Relaxed structures: monolayer WSSe (S side down) on PdBi2

The learned potential PET-MAD placed the sheet on the contact. DFT then relaxed the sheet and the contact's outer planes.

The sheet on a slab of the contact (Bi48Pd24S15Se15W15), relaxed in r2SCAN+rVV10:
117
Lattice="-9.699 0 0 4.8495 -13.9993 0 0 0 30.7244" pbc="T T F"
Bi -4.849 -11.666 7.13
Bi 0 -11.666 7.13
Bi -2.425 -9.333 7.13
Bi 2.425 -9.333 7.13
Bi -4.849 -7 7.13
Bi 0 -7 7.13
Bi -7.274 -4.666 7.13
Bi -2.425 -4.666 7.13
Bi -4.849 -2.333 7.13
Bi 0 -2.333 7.13
Bi -7.274 0 7.13
Bi -2.425 0 7.13
Pd -2.425 -11.666 8.876
Pd 2.425 -11.666 8.876
Pd -4.849 -9.333 8.876
Pd 0 -9.333 8.876
Pd -2.425 -7 8.876
Pd 2.425 -7 8.876
Pd -4.849 -4.666 8.876
Pd 0 -4.666 8.876
Pd -7.274 -2.333 8.876
Pd -2.425 -2.333 8.876
Pd -4.849 0 8.876
Pd 0 0 8.876
Bi -4.849 -11.666 10.627
Bi 0 -11.666 10.627
Bi -2.425 -9.333 10.627
Bi 2.425 -9.333 10.627
Bi -4.849 -7 10.627
Bi 0 -7 10.627
Bi -7.274 -4.666 10.627
Bi -2.425 -4.666 10.627
Bi -4.849 -2.333 10.627
Bi 0 -2.333 10.627
Bi -7.274 0 10.627
Bi -2.425 0 10.627
Bi 0.013 -9.318 13.528
Bi -2.416 -6.995 13.528
Bi 0.012 -4.668 13.519
Bi 0.012 -13.97 13.576
Bi -2.417 -11.657 13.56
Bi 2.436 -11.684 13.574
Bi -4.839 -9.36 13.58
Bi -7.255 -7.003 13.568
Bi -4.839 -4.651 13.594
Bi -7.257 -2.314 13.578
Bi -2.413 -2.331 13.556
Bi -9.687 -0.028 13.566
Pd -2.421 -13.969 15.325
Pd -4.833 -11.721 15.323
Pd 0.005 -11.618 15.313
Pd 2.398 -9.353 15.301
Pd -2.376 -9.313 15.29
Pd -4.803 -7.015 15.291
Pd -0.014 -6.989 15.277
Pd -7.323 -4.655 15.295
Pd -2.357 -4.669 15.29
Pd -0.004 -2.372 15.312
Pd -4.813 -2.288 15.318
Pd -2.401 -0.019 15.332
Bi -4.831 -9.349 17.03
Bi -7.272 -7.002 17.027
Bi -4.83 -4.661 17.016
Bi 0.016 -13.959 17.066
Bi 2.43 -11.672 17.065
Bi -2.409 -11.634 17.068
Bi 0.006 -9.292 17.077
Bi -2.399 -6.992 17.066
Bi 0.006 -4.691 17.088
Bi -2.401 -2.357 17.082
Bi -7.269 -2.327 17.052
Bi -9.683 -0.042 17.086
S -3.482 -12.794 20.5
S -0.248 -12.787 20.501
S 2.988 -12.798 20.5
S -5.099 -9.998 20.51
S -1.867 -9.989 20.494
S 1.376 -9.992 20.497
S -6.706 -7.193 20.511
S -3.49 -7.192 20.503
S -0.245 -7.191 20.488
S -5.1 -4.389 20.514
S -1.868 -4.394 20.491
S 1.378 -4.392 20.498
S -6.71 -1.588 20.508
S -3.485 -1.591 20.502
S -0.246 -1.598 20.494
W -5.097 -11.863 22.035
W -1.865 -11.856 22.031
W 1.371 -11.858 22.032
W -3.481 -9.059 22.034
W -0.247 -9.058 22.026
W 2.986 -9.06 22.038
W -5.097 -6.257 22.042
W -1.864 -6.26 22.026
W 1.37 -6.259 22.03
W -6.713 -3.455 22.04
W -3.48 -3.458 22.035
W -0.247 -3.463 22.026
W -8.331 -0.66 22.033
W -5.096 -0.654 22.037
W -1.864 -0.663 22.031
Se -3.479 -12.793 23.733
Se -0.247 -12.787 23.733
Se 2.985 -12.796 23.733
Se -5.096 -9.995 23.736
Se -1.862 -9.99 23.73
Se 1.366 -9.992 23.732
Se -6.716 -7.192 23.738
Se -3.476 -7.193 23.734
Se -0.248 -7.193 23.726
Se -5.095 -4.388 23.74
Se -1.862 -4.396 23.728
Se 1.366 -4.394 23.732
Se -6.714 -1.588 23.738
Se -3.479 -1.592 23.735
Se -0.248 -1.598 23.729
